Relaxed structures: I41/amd TiO2(112) on P4/nmm WO3(001)

1 cell of TiO2(112) on 1 of WO3(001), with [11-1] along [100]; the film is strained by −0.9% and −2.9% in the plane and +2.2% along its normal. The learned potential PET-MAD placed the film on the substrate, for up to three pairs of terminations. DFT then relaxed up to 6 Å on each side of the interface, with the rest of the substrate held and the rest of the film rigid, and the same atoms of each slab alone.

The strained slab of I41/amd TiO2(112) alone (32 O and 16 Ti atoms), relaxed in r2SCAN+rVV10:
48
Lattice="5.3025 0 0 0 5.3025 0 0 0 32" pbc="T T F"
O 2.411 2.483 6.731
O 5.064 3.632 6.733
Ti 0.911 2.533 7.723
Ti 3.563 3.578 7.724
O 4.363 2.413 8.79
O 1.712 3.692 8.795
O 1.087 0.996 8.968
O 3.737 5.112 8.968
Ti 4.783 1.061 10.055
Ti 2.131 5.049 10.055
O 3.068 1.047 11.057
O 0.415 5.061 11.055
O 5.116 2.397 11.425
O 2.467 3.718 11.431
Ti 3.429 2.338 12.424
Ti 0.778 3.771 12.424
O 1.741 2.423 13.428
O 4.399 3.673 13.441
O 3.74 1.032 13.802
O 1.085 5.09 13.793
Ti 2.053 1.12 14.808
Ti 4.704 4.989 14.808
O 0.371 1.022 15.825
O 3.016 5.075 15.813
O 2.359 2.438 16.177
O 5.015 3.683 16.186
Ti 0.676 2.338 17.192
Ti 3.327 3.771 17.192
O 4.29 2.423 18.197
O 1.646 3.673 18.209
O 0.987 1.032 18.57
O 3.634 5.09 18.561
Ti 4.602 1.12 19.576
Ti 1.95 4.989 19.577
O 2.925 1.059 20.575
O 0.271 5.05 20.571
O 4.968 2.415 20.937
O 2.318 3.7 20.941
Ti 3.261 2.41 21.941
Ti 0.609 3.698 21.942
O 1.638 2.445 23.012
O 4.29 3.666 23.013
O 3.674 1.068 23.225
O 1.024 5.044 23.224
Ti 1.837 0.916 24.269
Ti 4.488 5.195 24.269
O 0.339 0.992 25.269
O 2.993 5.123 25.271
